Relaxed surfaces of BaMg2P2 (P-3m1)

Miller indices refer to the conventional cell with roughly a = 4.4 Å, c = 7.6 Å. A slab's termination, or an adsorbate's site, needn't be the most stable one. Unless it was free, the lattice is the bulk crystal's, which may come from another functional.

A (01-11) slab (5 Ba, 10 Mg and 10 P atoms), relaxed in r2SCAN:
25
Lattice="4.3679 0 0 -2.184 8.4952 0 0 0 31.3075" pbc="T T F"
Mg 2.184 4.779 8.3
P 0 6.003 8.678
Ba 0 0.001 8.783
P 2.184 2.406 9.127
Mg 0 3.594 9.953
Mg 0 6.47 11.27
P 2.184 7.724 12.022
Ba 2.184 1.668 12.283
P 0 4.143 12.496
Mg 2.184 5.382 13.246
Mg 2.184 8.166 14.661
P 2.184 0.903 15.465
Ba 0 3.369 15.654
P 2.184 5.835 15.842
Mg 0 7.066 16.646
Mg 2.184 1.355 18.062
P 0 2.595 18.811
Ba 2.184 5.069 19.024
P 0 7.509 19.286
Mg 0 0.267 20.038
Mg 0 3.143 21.355
P 2.184 4.331 22.181
Ba 0 6.737 22.524
P 0 0.735 22.629
Mg 2.184 1.958 23.007

A (01-12) slab (12 Ba, 24 Mg and 24 P atoms), relaxed in r2SCAN:
60
Lattice="8.7358 0 0 0 10.7283 0 0 0 31.8921" pbc="T T F"
Ba 0 10.251 7.981
Mg 0 6.81 8.536
P 2.107 8.191 8.527
P 6.628 8.191 8.527
Mg 4.368 7.13 8.55
P 0 4.918 10.136
P 4.368 5.06 10.056
Mg 2.172 6.387 10.483
Mg 6.564 6.387 10.483
Ba 2.244 2.653 10.591
Ba 6.492 2.653 10.591
Mg 2.262 9.545 10.77
Mg 6.474 9.545 10.77
P 0 0.268 11.033
P 4.368 0.276 11.183
P 2.182 7.745 12.708
P 6.554 7.745 12.708
Mg 0 9.147 12.977
Mg 4.368 9.171 13.043
Ba 0 5.339 13.324
Ba 4.368 5.356 13.289
Mg 0 1.524 13.446
Mg 4.368 1.507 13.492
P 2.182 2.941 13.835
P 6.554 2.941 13.835
P 0 10.409 15.294
P 4.368 10.401 15.365
Mg 2.179 1.092 15.695
Mg 6.557 1.092 15.695
Ba 2.179 8.003 15.946
Ba 6.557 8.003 15.946
Mg 2.179 4.185 16.197
Mg 6.557 4.185 16.197
P 4.368 5.605 16.527
P 0 5.597 16.598
P 2.182 2.336 18.057
P 6.554 2.336 18.057
Mg 0 3.753 18.446
Mg 4.368 3.77 18.4
Ba 4.368 10.649 18.603
Ba 0 10.667 18.568
Mg 4.368 6.834 18.849
Mg 0 6.858 18.915
P 2.182 8.26 19.184
P 6.554 8.26 19.184
P 4.368 5.001 20.709
P 0 5.009 20.859
Mg 2.262 6.46 21.122
Mg 6.474 6.46 21.122
Ba 2.244 2.624 21.301
Ba 6.492 2.624 21.301
Mg 2.172 9.618 21.409
Mg 6.564 9.618 21.409
P 4.368 0.217 21.836
P 0 0.359 21.756
Mg 4.368 8.875 23.342
P 2.107 7.814 23.365
P 6.628 7.814 23.365
Mg 0 9.195 23.357
Ba 0 5.754 23.912
